Relaxed structures from a DFT study of interstitial W in Al2O3 (R-3c)

They can include metastable forms and reference structures, such as a clean host or a free molecule. Learned potentials proposed many of the starting structures, and made any amorphous part.

A periodic cell (Al76O114W, charge +1, net moment 1 μB), relaxed in DD-r2SCAN (32.2% exact exchange):
191
Lattice="4.7188 10.8976 -4.2966 7.0782 -9.5354 -4.2966 -11.797 -1.3622 -4.2966" pbc="T T T"
O -0.737 -1.487 -11.817
O 1.578 0.078 -11.823
O -0.923 1.362 -11.817
Al -0.045 -0.02 -10.982
Al -0.003 -2.725 -10.505
Al 2.276 1.295 -10.518
Al -2.362 1.368 -10.499
O -1.639 -5.333 -9.675
O -3.804 -4.083 -9.667
O 0.914 -4.083 -9.671
O -1.639 -2.833 -9.67
O 3.076 -2.842 -9.665
O -3.997 -1.256 -9.666
O 0.714 -1.255 -9.666
O 5.438 -1.308 -9.665
O -1.462 -0.006 -9.673
O 3.277 -0.005 -9.658
O -3.992 1.247 -9.663
O 0.679 1.24 -9.67
O -1.644 2.837 -9.662
O 2.903 2.811 -9.659
O -3.805 4.088 -9.664
O 0.863 4.116 -9.665
O -1.652 5.343 -9.664
O 5.545 1.109 -9.647
Al -4.717 -5.44 -8.828
Al -0.005 -5.411 -8.832
Al -2.358 -1.365 -8.831
Al 2.352 -1.368 -8.83
Al 7.081 -1.377 -8.829
Al -4.697 2.73 -8.829
Al -0.017 2.726 -8.829
Al -2.367 6.808 -8.826
Al 4.747 2.757 -8.487
Al -4.736 -8.168 -8.362
Al -2.364 -4.072 -8.357
Al 2.366 -4.081 -8.355
Al -4.702 -0.017 -8.352
Al -0.006 0.004 -8.358
Al 4.723 -0.038 -8.354
Al 9.435 -0.009 -8.358
Al -2.359 4.087 -8.351
Al 2.317 4.106 -8.351
Al -4.73 8.156 -8.358
O -0.994 -9.7 -7.563
O -3.098 -8.297 -7.542
O -5.447 -6.693 -7.52
O -0.827 -6.559 -7.539
O -3.302 -5.421 -7.519
O 1.441 -5.444 -7.527
O -5.452 -4.185 -7.513
O 4.003 -4.194 -7.52
O -0.721 -4.141 -7.521
O -3.083 -2.607 -7.521
O 1.642 -2.607 -7.52
O 6.356 -2.616 -7.516
O -5.636 -1.368 -7.521
O 3.804 -1.366 -7.515
O 8.522 -1.366 -7.519
O -0.917 -1.348 -7.521
O -3.081 -0.111 -7.517
O 1.637 -0.104 -7.527
O 6.357 -0.116 -7.51
O -5.431 1.47 -7.542
O -0.726 1.474 -7.52
O 4.014 1.46 -7.473
O 8.713 1.469 -7.522
O -3.272 2.722 -7.517
O 1.439 2.727 -7.513
O 6.197 2.756 -7.457
O -5.439 3.973 -7.514
O -0.727 3.976 -7.515
O 3.966 3.989 -7.464
O 8.73 3.982 -7.506
O -3.087 5.543 -7.511
O -7.803 5.559 -7.516
O 1.628 5.564 -7.51
O -5.639 6.803 -7.52
O -0.917 6.804 -7.521
O -3.093 8.024 -7.52
Al -7.079 1.362 -6.841
Al -7.075 -6.804 -6.675
Al -2.462 -6.788 -6.685
Al 2.441 -6.744 -6.668
Al -4.715 -2.719 -6.684
Al 0.006 -2.685 -6.685
Al 4.721 -2.724 -6.681
Al 9.436 -2.718 -6.682
Al 7.098 1.347 -6.669
Al -2.354 1.359 -6.682
Al 2.342 1.358 -6.677
Al -4.725 5.447 -6.681
Al -0.006 5.448 -6.679
Al 4.724 5.476 -6.668
Al -2.334 9.45 -6.692
W 0 -8.173 -6.445
Al 2.461 -9.559 -6.204
Al -4.754 -5.42 -6.204
Al -0.027 -5.364 -6.197
Al 4.763 -5.429 -6.204
Al -7.085 -1.39 -6.221
Al -2.355 -1.362 -6.21
Al 2.364 -1.36 -6.209
Al 7.078 -1.369 -6.207
Al -9.459 2.74 -6.22
Al -4.703 2.729 -6.212
Al -0.006 2.727 -6.207
Al -2.367 6.771 -6.204
Al 2.355 6.805 -6.205
Al 7.085 6.815 -6.205
Al 4.719 2.724 -6.048
O 5.64 -6.811 -5.369
O -1.654 -5.559 -5.35
O 7.801 -5.556 -5.367
O 3.14 -5.527 -5.363
O -8.719 -3.979 -5.369
O -4 -3.969 -5.369
O 5.455 -3.962 -5.369
O 0.732 -3.938 -5.37
O -6.169 -2.725 -5.367
O -1.444 -2.717 -5.368
O 3.279 -2.717 -5.369
O -8.726 -1.482 -5.385
O -3.988 -1.478 -5.379
O 0.726 -1.457 -5.378
O 5.442 -1.472 -5.373
O -6.327 0.097 -5.425
O -1.633 0.111 -5.374
O 3.079 0.113 -5.375
O -8.557 1.331 -5.432
O -3.799 1.359 -5.376
O 0.912 1.364 -5.373
O -6.375 2.626 -5.416
O -1.635 2.612 -5.37
O -3.997 4.19 -5.362
O 0.721 4.197 -5.372
O -1.444 5.434 -5.368
O 3.275 5.454 -5.368
O 0.723 6.694 -5.368
O 5.445 6.702 -5.367
O 3.092 8.271 -5.376
O 0.942 9.507 -5.37
O 3.097 -8.05 -5.347
O 0.993 -6.646 -5.326
O 5.639 1.353 -5.346
O 3.07 2.616 -5.347
O 5.447 4.207 -5.343
Al 4.735 -8.179 -4.527
Al -2.363 -4.074 -4.529
Al 2.369 -4.07 -4.531
Al -9.49 -0.035 -4.548
Al -4.678 -0.02 -4.538
Al -0.001 0 -4.539
Al 4.713 -0.021 -4.538
Al -2.354 4.082 -4.531
Al 2.342 4.103 -4.537
Al 4.717 8.174 -4.534
Al -7.108 1.329 -4.402
Al -4.716 -2.737 -4.064
Al 0.006 -2.722 -4.063
Al 4.72 -2.725 -4.058
Al -2.344 1.361 -4.061
Al 2.337 1.357 -4.06
Al -0.002 5.451 -4.058
Al 4.723 5.47 -4.054
Al 2.411 -6.776 -4.045
O 1.646 -5.33 -3.207
O -0.91 -4.086 -3.226
O 3.808 -4.081 -3.217
O -3.079 -2.843 -3.224
O 1.639 -2.832 -3.224
O -5.425 -1.252 -3.242
O -0.709 -1.257 -3.226
O 3.992 -1.253 -3.226
O -3.223 -0.03 -3.225
O 1.444 -0.002 -3.225
O -0.717 1.249 -3.227
O 3.989 1.242 -3.25
O -5.263 1.276 -3.23
O -3.039 2.847 -3.219
O 1.631 2.839 -3.227
O -0.898 4.092 -3.217
O 3.798 4.096 -3.247
O 1.636 5.342 -3.224
Al -2.326 -1.391 -2.389
Al 2.352 -1.366 -2.388
Al 0.001 2.718 -2.39
Al -0.004 -0.007 -1.917
O 0.91 -1.368 -1.079
O -1.632 -0.118 -1.073
O 0.706 1.466 -1.087

A periodic cell (Al76O114W, charge +4), relaxed in r2SCAN:
191
Lattice="4.7594 10.9914 -4.332 7.1392 -9.6175 -4.332 -11.8986 -1.3739 -4.332" pbc="T T T"
O -0.724 -1.482 -11.911
O 1.647 0.11 -11.919
O -0.91 1.392 -11.895
Al 0.026 -0.023 -11.065
Al -0.008 -2.738 -10.584
Al -2.289 1.34 -10.555
Al 2.355 1.366 -10.605
O -1.657 -5.379 -9.758
O 0.925 -4.108 -9.758
O 3.114 -2.857 -9.755
O 5.492 -1.257 -9.75
O 0.716 1.258 -9.757
O -4.043 1.424 -9.838
O -1.675 2.877 -9.751
O -3.971 4.031 -9.838
O -3.833 -4.113 -9.738
O -1.654 -2.853 -9.741
O 0.733 -1.262 -9.749
O -4.029 -1.225 -9.742
O -1.447 -0.01 -9.73
O 3.306 0.012 -9.75
O 5.497 1.285 -9.737
O 3.044 2.847 -9.745
O 0.9 4.126 -9.745
O -1.685 5.367 -9.742
Al -4.743 -5.483 -8.902
Al -0.029 -5.463 -8.94
Al -2.371 -1.377 -8.894
Al 2.38 -1.358 -8.916
Al 7.142 -1.395 -8.902
Al 0.012 2.738 -8.905
Al 4.599 2.659 -8.879
Al -2.381 6.879 -8.894
Al -4.76 2.748 -8.615
Al -4.733 -8.218 -8.435
Al -2.396 -4.104 -8.42
Al 2.398 -4.062 -8.435
Al -4.788 -0.057 -8.381
Al 0.003 0.001 -8.418
Al 4.768 -0.036 -8.435
Al 9.527 -0.04 -8.417
Al -2.316 4.125 -8.381
Al 2.341 4.134 -8.417
Al -4.762 8.246 -8.418
O -0.937 -9.621 -7.58
O -3.111 -8.354 -7.591
O -5.478 -6.75 -7.59
O -0.746 -6.741 -7.591
O -3.303 -5.487 -7.58
O 1.425 -5.437 -7.613
O -5.487 -4.237 -7.565
O -0.741 -4.205 -7.588
O 4.054 -4.228 -7.591
O -3.118 -2.619 -7.581
O 1.655 -2.622 -7.58
O 6.418 -2.64 -7.58
O -5.695 -1.392 -7.574
O -0.931 -1.36 -7.576
O 3.839 -1.372 -7.591
O 8.593 -1.374 -7.565
O -3.126 -0.075 -7.601
O 1.651 -0.108 -7.587
O 6.412 -0.125 -7.59
O -0.73 1.491 -7.594
O 4.04 1.465 -7.564
O 1.458 2.742 -7.579
O 6.294 2.754 -7.609
O -0.707 4.008 -7.574
O 8.746 4.074 -7.609
O -7.878 5.628 -7.574
O -3.132 5.573 -7.601
O 1.653 5.61 -7.565
O -5.686 6.866 -7.594
O -0.933 6.853 -7.581
O -3.117 8.118 -7.576
O -5.473 1.462 -7.541
O 8.835 1.487 -7.54
O -3.29 2.773 -7.541
O -5.517 4.008 -7.541
O 4.009 3.971 -7.54
Al 2.379 -6.87 -7.32
Al -7.072 -6.798 -6.753
Al 7.167 1.28 -6.753
Al 4.664 5.518 -6.753
Al -2.405 -6.872 -6.745
Al -4.763 -2.754 -6.729
Al 0.005 -2.715 -6.75
Al 4.769 -2.725 -6.745
Al 9.515 -2.742 -6.729
Al -7.158 1.354 -6.733
Al -2.353 1.367 -6.733
Al 2.346 1.362 -6.733
Al -4.767 5.522 -6.733
Al 0.006 5.496 -6.729
Al -2.411 9.606 -6.75
Al 7.139 4.122 -6.644
Al 2.37 -9.742 -6.309
Al -0.103 -5.425 -6.309
Al 4.872 -5.442 -6.309
Al -7.145 -1.386 -6.252
Al -2.381 -1.384 -6.254
Al 2.385 -1.349 -6.274
Al 0.013 2.749 -6.252
Al -9.527 2.754 -6.254
Al -2.37 6.873 -6.254
Al -4.747 -5.482 -6.249
Al 7.144 -1.392 -6.249
Al -4.76 2.748 -6.154
Al 4.685 2.685 -6.223
Al 2.361 6.874 -6.249
Al 7.122 6.965 -6.223
O 5.634 4.163 -5.506
O 3.265 -8.383 -5.38
O 0.626 -6.88 -5.38
O 5.657 -6.874 -5.405
O -1.688 -5.6 -5.411
O 7.861 -5.606 -5.418
O 3.247 -5.346 -5.38
O -8.787 -3.996 -5.398
O -4.041 -4.01 -5.406
O 0.744 -4.029 -5.405
O 5.513 -3.982 -5.411
O -6.222 -2.754 -5.409
O -1.456 -2.754 -5.418
O 3.323 -2.686 -5.413
O -8.794 -1.482 -5.417
O -4.033 -1.494 -5.426
O 0.737 -1.495 -5.418
O 5.503 -1.468 -5.413
O -6.424 0.107 -5.426
O -1.651 0.106 -5.423
O 3.111 0.125 -5.425
O -8.602 1.377 -5.423
O -3.845 1.379 -5.373
O 0.92 1.369 -5.417
O 5.709 1.386 -5.419
O -6.402 2.64 -5.373
O -1.64 2.627 -5.426
O 3.094 2.632 -5.398
O -4.032 4.224 -5.373
O 0.736 4.232 -5.409
O -1.45 5.498 -5.426
O 3.333 5.475 -5.41
O 0.734 6.749 -5.406
O 5.485 6.728 -5.419
O 3.116 8.334 -5.413
O 0.934 9.582 -5.411
W 2.38 -6.87 -4.809
Al -2.4 -4.114 -4.57
Al -9.533 -0.007 -4.584
Al -4.774 -0.042 -4.608
Al 0.013 -0.008 -4.584
Al 4.745 -0.006 -4.573
Al -2.337 4.13 -4.608
Al 2.372 4.116 -4.562
Al 4.761 8.258 -4.573
Al 4.916 -8.338 -4.547
Al 2.383 -3.939 -4.547
Al -4.768 -2.771 -4.088
Al -0.036 -2.738 -4.103
Al 4.789 -2.721 -4.085
Al -2.337 1.328 -4.103
Al -7.2 1.36 -4.103
Al 2.379 1.37 -4.086
Al 0.024 5.5 -4.088
Al 4.724 5.549 -4.049
O 1.618 -5.454 -3.277
O -0.935 -4.117 -3.258
O -5.508 -1.287 -3.256
O -0.729 -1.265 -3.259
O -3.308 -0.023 -3.259
O 1.46 -0.002 -3.255
O -5.523 1.205 -3.281
O 4.036 1.26 -3.262
O -3.042 2.858 -3.281
O -0.892 4.117 -3.256
O 3.878 4.118 -3.269
O 3.814 -4.083 -3.207
O -3.116 -2.865 -3.248
O 1.628 -2.858 -3.232
O 4.025 -1.26 -3.247
O -0.719 1.251 -3.248
O 1.667 2.86 -3.244
O 1.67 5.383 -3.249
Al -2.365 -1.394 -2.413
Al 2.386 -1.339 -2.401
Al 0.025 2.727 -2.418
Al 0.019 -0.017 -1.942
O 0.932 -1.383 -1.093
O -1.608 -0.161 -1.081
O 0.716 1.483 -1.086

A periodic cell (Al76O114W, charge +2, net moment 2 μB), relaxed in r2SCAN:
191
Lattice="4.7594 10.9914 -4.332 7.1392 -9.6175 -4.332 -11.8986 -1.3739 -4.332" pbc="T T T"
O -0.732 -1.491 -11.914
O 1.648 0.066 -11.909
O -0.954 1.348 -11.912
Al -0.015 -0.012 -11.067
Al 0.014 -2.737 -10.592
Al 2.384 1.315 -10.57
Al -2.39 1.378 -10.59
O -3.825 -4.109 -9.766
O -1.649 -2.815 -9.751
O -4.031 -1.255 -9.751
O -4.032 1.263 -9.754
O 5.487 1.259 -9.751
O -1.654 2.861 -9.751
O -1.554 -5.282 -9.736
O 0.953 -4.096 -9.747
O 3.119 -2.855 -9.739
O 0.731 -1.258 -9.745
O 5.49 -1.265 -9.745
O -1.454 0.015 -9.749
O 3.306 -0.017 -9.736
O 0.732 1.268 -9.748
O 3.097 2.823 -9.693
O -3.841 4.121 -9.745
O 0.895 4.149 -9.693
O -1.668 5.388 -9.736
Al 0.131 -5.463 -8.904
Al -4.854 -5.399 -8.904
Al 2.38 -1.379 -8.897
Al 7.137 -1.367 -8.911
Al -2.384 -1.324 -8.911
Al -4.753 2.745 -8.911
Al -0.026 2.734 -8.891
Al 4.784 2.732 -8.891
Al -2.385 6.871 -8.897
W -2.38 -6.87 -8.664
Al -4.891 -8.276 -8.423
Al 2.421 -4.094 -8.416
Al -2.343 -3.992 -8.423
Al -4.756 -0.002 -8.431
Al 0.006 -0.005 -8.419
Al 4.761 -0.007 -8.416
Al 9.518 0.004 -8.431
Al -2.387 4.124 -8.416
Al -4.756 8.193 -8.416
Al 2.379 4.122 -8.232
O -0.935 -9.631 -7.562
O -3.207 -8.457 -7.591
O -0.593 -6.792 -7.591
O -5.494 -6.741 -7.562
O 1.497 -5.476 -7.577
O -3.341 -5.361 -7.591
O -5.526 -4.209 -7.577
O -0.712 -4.238 -7.562
O 4.046 -4.229 -7.578
O -3.116 -2.597 -7.58
O 1.656 -2.633 -7.576
O 6.41 -2.633 -7.576
O -5.685 -1.37 -7.583
O -0.92 -1.372 -7.582
O 3.837 -1.373 -7.573
O 8.591 -1.358 -7.591
O -3.107 -0.1 -7.588
O 1.652 -0.114 -7.582
O 6.408 -0.109 -7.582
O -5.472 1.481 -7.591
O -0.728 1.482 -7.582
O 4.038 1.483 -7.58
O 8.778 1.481 -7.588
O -3.299 2.748 -7.582
O 1.451 2.735 -7.553
O 6.219 2.75 -7.582
O -5.486 4.008 -7.576
O -0.735 4.004 -7.58
O 4.044 4.011 -7.553
O 8.786 4.011 -7.582
O -7.872 5.601 -7.58
O -3.108 5.606 -7.573
O 1.643 5.618 -7.553
O -5.686 6.854 -7.578
O -0.925 6.869 -7.582
O -3.109 8.125 -7.576
Al 9.514 -2.689 -6.757
Al -7.086 1.348 -6.757
Al -7.16 -6.868 -6.73
Al 2.396 -6.876 -6.735
Al -4.763 -2.73 -6.735
Al 0.011 -2.731 -6.73
Al 4.758 -2.737 -6.737
Al 2.388 1.348 -6.742
Al -2.382 1.372 -6.744
Al 7.141 1.373 -6.744
Al -4.75 5.491 -6.737
Al -0.027 5.5 -6.742
Al 4.776 5.516 -6.742
Al -2.371 9.599 -6.73
Al -2.38 -6.87 -6.354
Al 2.38 -9.629 -6.258
Al 4.742 -5.489 -6.26
Al -7.137 -1.392 -6.26
Al -2.371 -1.368 -6.258
Al 2.38 -1.376 -6.251
Al 7.13 -1.356 -6.265
Al -4.74 2.746 -6.265
Al -0.018 2.727 -6.253
Al 4.785 2.743 -6.253
Al -2.382 6.87 -6.251
Al 2.37 6.895 -6.253
Al 7.14 6.871 -6.251
Al -4.813 -5.471 -6.238
Al 0.048 -5.463 -6.238
O 3.092 -8.137 -5.417
O 0.915 -6.869 -5.416
O 5.641 -6.89 -5.419
O -1.614 -5.598 -5.361
O 3.103 -5.608 -5.413
O 7.73 -5.574 -5.404
O -8.792 -4.022 -5.407
O -4.028 -4.017 -5.416
O 0.74 -3.998 -5.404
O 5.45 -3.996 -5.415
O -6.215 -2.753 -5.413
O -1.455 -2.747 -5.419
O 3.292 -2.74 -5.407
O -8.784 -1.526 -5.415
O -4.019 -1.497 -5.417
O 0.73 -1.483 -5.413
O 5.487 -1.482 -5.413
O -6.373 0.087 -5.419
O -1.65 0.112 -5.422
O 3.112 0.111 -5.413
O -8.558 1.238 -5.404
O -3.832 1.37 -5.419
O 0.924 1.366 -5.415
O 5.684 1.374 -5.414
O -6.406 2.619 -5.434
O -1.652 2.633 -5.413
O 3.116 2.625 -5.442
O -4.028 4.232 -5.413
O 0.715 4.232 -5.442
O 5.494 4.239 -5.415
O -1.46 5.493 -5.413
O 3.307 5.508 -5.442
O 0.72 6.76 -5.415
O 5.487 6.761 -5.413
O 3.106 8.357 -5.413
O 0.921 9.616 -5.422
Al 2.379 4.122 -4.763
Al 4.717 -8.272 -4.579
Al -2.379 -4.093 -4.559
Al 2.383 -4.119 -4.565
Al -9.557 -0.13 -4.572
Al -4.715 -0.022 -4.579
Al -0.006 -0.005 -4.579
Al 4.766 0.003 -4.576
Al -2.381 4.114 -4.576
Al 4.753 8.248 -4.576
Al 2.38 -6.862 -4.087
Al -4.767 -2.751 -4.087
Al 0.005 -2.743 -4.084
Al 4.714 -2.726 -4.084
Al -7.046 1.276 -4.091
Al 2.378 1.345 -4.104
Al -2.384 1.371 -4.099
Al -0.025 5.511 -4.104
Al 4.785 5.509 -4.104
O -3.113 -2.859 -3.25
O -5.488 -1.266 -3.25
O -3.293 -0.008 -3.256
O -0.741 1.25 -3.259
O 1.613 2.85 -3.302
O -3.104 2.859 -3.251
O 3.863 4.094 -3.302
O 1.661 5.421 -3.302
O 1.651 -5.382 -3.25
O -0.925 -4.114 -3.248
O 3.831 -4.119 -3.244
O 1.649 -2.86 -3.241
O -0.731 -1.265 -3.25
O 4.019 -1.251 -3.246
O 1.454 -0.001 -3.244
O -5.451 1.248 -3.248
O 4.027 1.268 -3.248
O -0.916 4.121 -3.248
Al -2.381 -1.372 -2.412
Al 2.37 -1.381 -2.405
Al -0.049 2.714 -2.425
Al 2.379 4.122 -2.31
Al -0.012 -0.017 -1.933
O 0.919 -1.376 -1.081
O -1.657 -0.116 -1.087
O 0.711 1.489 -1.102

A periodic cell (Al76O114W, charge +1, net moment 1 μB), relaxed in r2SCAN:
191
Lattice="4.7594 10.9914 -4.332 7.1392 -9.6175 -4.332 -11.8986 -1.3739 -4.332" pbc="T T T"
O -0.744 -1.5 -11.915
O 1.589 0.077 -11.921
O -0.932 1.373 -11.914
Al -0.047 -0.021 -11.074
Al -0.003 -2.749 -10.589
Al 2.296 1.303 -10.601
Al -2.383 1.38 -10.584
O -1.652 -5.381 -9.752
O 0.921 -4.118 -9.751
O -1.475 -0.006 -9.753
O -3.836 -4.118 -9.746
O -1.653 -2.858 -9.75
O 3.102 -2.867 -9.745
O -4.032 -1.267 -9.746
O 0.719 -1.267 -9.745
O 5.485 -1.321 -9.745
O 3.303 -0.008 -9.734
O 5.593 1.11 -9.745
O 0.684 1.249 -9.749
O -4.028 1.258 -9.743
O 2.92 2.837 -9.749
O -1.659 2.862 -9.741
O -3.838 4.123 -9.744
O 0.867 4.153 -9.743
O -1.667 5.389 -9.743
Al -4.758 -5.486 -8.903
Al -0.003 -5.458 -8.903
Al -2.379 -1.377 -8.907
Al 2.371 -1.381 -8.904
Al 7.142 -1.388 -8.904
Al -0.018 2.748 -8.903
Al -4.737 2.753 -8.904
Al -2.388 6.867 -8.901
Al 4.781 2.788 -8.554
Al -4.779 -8.237 -8.429
Al -2.383 -4.108 -8.423
Al 2.387 -4.115 -8.423
Al -4.743 -0.017 -8.42
Al -0.007 0.004 -8.425
Al 4.761 -0.038 -8.424
Al 9.516 -0.01 -8.425
Al -2.38 4.122 -8.417
Al 2.334 4.146 -8.419
Al -4.771 8.226 -8.424
O -1.011 -9.787 -7.613
O -3.128 -8.367 -7.607
O -5.496 -6.75 -7.582
O -0.835 -6.606 -7.582
O -3.332 -5.467 -7.581
O 1.455 -5.488 -7.593
O -5.5 -4.221 -7.575
O -0.727 -4.175 -7.582
O 4.039 -4.229 -7.582
O -3.11 -2.63 -7.585
O 1.656 -2.629 -7.582
O 6.411 -2.638 -7.578
O -5.685 -1.38 -7.584
O -0.925 -1.359 -7.583
O 3.837 -1.378 -7.576
O 8.595 -1.378 -7.581
O -3.108 -0.111 -7.58
O 1.65 -0.105 -7.588
O 6.41 -0.115 -7.576
O -5.477 1.482 -7.604
O -0.732 1.487 -7.581
O 8.788 1.481 -7.583
O -3.301 2.745 -7.578
O 1.452 2.752 -7.577
O -5.486 4.006 -7.576
O -0.734 4.009 -7.576
O 8.805 4.017 -7.567
O -7.87 5.606 -7.578
O -3.114 5.591 -7.573
O 1.64 5.614 -7.57
O -5.688 6.861 -7.582
O -0.925 6.861 -7.583
O -3.119 8.093 -7.582
O 4.047 1.473 -7.538
O 6.249 2.78 -7.522
O 3.997 4.028 -7.525
Al -7.14 1.374 -6.903
Al -2.348 9.531 -6.752
Al -7.137 -6.863 -6.732
Al -2.488 -6.847 -6.741
Al 2.462 -6.799 -6.727
Al -4.756 -2.742 -6.742
Al 0.007 -2.708 -6.743
Al 4.761 -2.747 -6.738
Al 9.518 -2.741 -6.738
Al -2.374 1.37 -6.739
Al 2.362 1.369 -6.735
Al 7.159 1.359 -6.728
Al -4.766 5.493 -6.738
Al -0.007 5.495 -6.735
Al 4.765 5.525 -6.724
W -0.001 -8.244 -6.498
Al 2.486 -9.641 -6.254
Al -4.796 -5.466 -6.253
Al 4.805 -5.475 -6.253
Al -7.145 -1.404 -6.271
Al -2.374 -1.373 -6.26
Al 2.385 -1.371 -6.257
Al 7.139 -1.381 -6.257
Al -9.54 2.763 -6.267
Al -4.742 2.752 -6.26
Al -0.007 2.751 -6.256
Al -2.388 6.829 -6.253
Al 2.375 6.863 -6.253
Al 7.146 6.873 -6.254
Al -0.033 -5.409 -6.243
Al 4.759 2.747 -6.092
O -6.378 0.093 -5.47
O -8.63 1.342 -5.473
O -6.428 2.648 -5.458
O 3.127 -8.12 -5.388
O 5.69 -6.869 -5.413
O 1.009 -6.7 -5.382
O -1.672 -5.603 -5.388
O 3.169 -5.573 -5.407
O 7.868 -5.603 -5.412
O -8.794 -4.012 -5.413
O -4.035 -4.002 -5.413
O 0.738 -3.972 -5.413
O 5.502 -3.996 -5.413
O -6.223 -2.75 -5.413
O -1.456 -2.74 -5.412
O 3.307 -2.74 -5.413
O -8.8 -1.493 -5.427
O -4.021 -1.492 -5.426
O 0.733 -1.47 -5.422
O 5.489 -1.485 -5.417
O -1.647 0.112 -5.419
O 3.105 0.115 -5.42
O -3.833 1.37 -5.419
O 0.92 1.377 -5.417
O 5.687 1.364 -5.391
O -1.649 2.634 -5.414
O 3.096 2.639 -5.391
O -4.031 4.226 -5.408
O 0.727 4.233 -5.416
O 5.494 4.243 -5.387
O -1.456 5.48 -5.412
O 3.304 5.501 -5.411
O 0.729 6.751 -5.411
O 5.492 6.759 -5.411
O 3.119 8.343 -5.42
O 0.951 9.588 -5.414
Al 4.778 -8.25 -4.566
Al -2.384 -4.106 -4.566
Al 2.39 -4.105 -4.571
Al -9.574 -0.034 -4.584
Al -4.715 -0.024 -4.577
Al -0.001 0 -4.578
Al 4.754 -0.022 -4.578
Al -2.374 4.118 -4.57
Al 2.362 4.139 -4.576
Al 4.758 8.245 -4.574
Al -7.162 1.334 -4.441
Al 2.434 -6.836 -4.079
Al -4.756 -2.764 -4.097
Al 0.007 -2.745 -4.094
Al 4.76 -2.749 -4.09
Al -2.363 1.373 -4.092
Al 2.357 1.368 -4.091
Al -0.002 5.498 -4.088
Al 4.764 5.517 -4.085
O -0.918 -4.12 -3.25
O -3.105 -2.867 -3.25
O 1.654 -2.857 -3.25
O -5.468 -1.267 -3.275
O -0.713 -1.268 -3.252
O 4.026 -1.264 -3.252
O -3.248 -0.032 -3.252
O 1.457 -0.002 -3.251
O -0.722 1.26 -3.254
O 4.024 1.252 -3.276
O 1.647 2.864 -3.252
O 3.831 4.132 -3.273
O 1.66 -5.377 -3.236
O 3.84 -4.116 -3.243
O -5.301 1.284 -3.246
O -3.064 2.872 -3.246
O -0.906 4.128 -3.243
O 1.651 5.388 -3.249
Al -2.344 -1.404 -2.41
Al 2.372 -1.378 -2.409
Al 0.002 2.742 -2.412
Al -0.004 -0.007 -1.931
O 0.918 -1.38 -1.088
O -1.645 -0.12 -1.081
O 0.712 1.479 -1.097
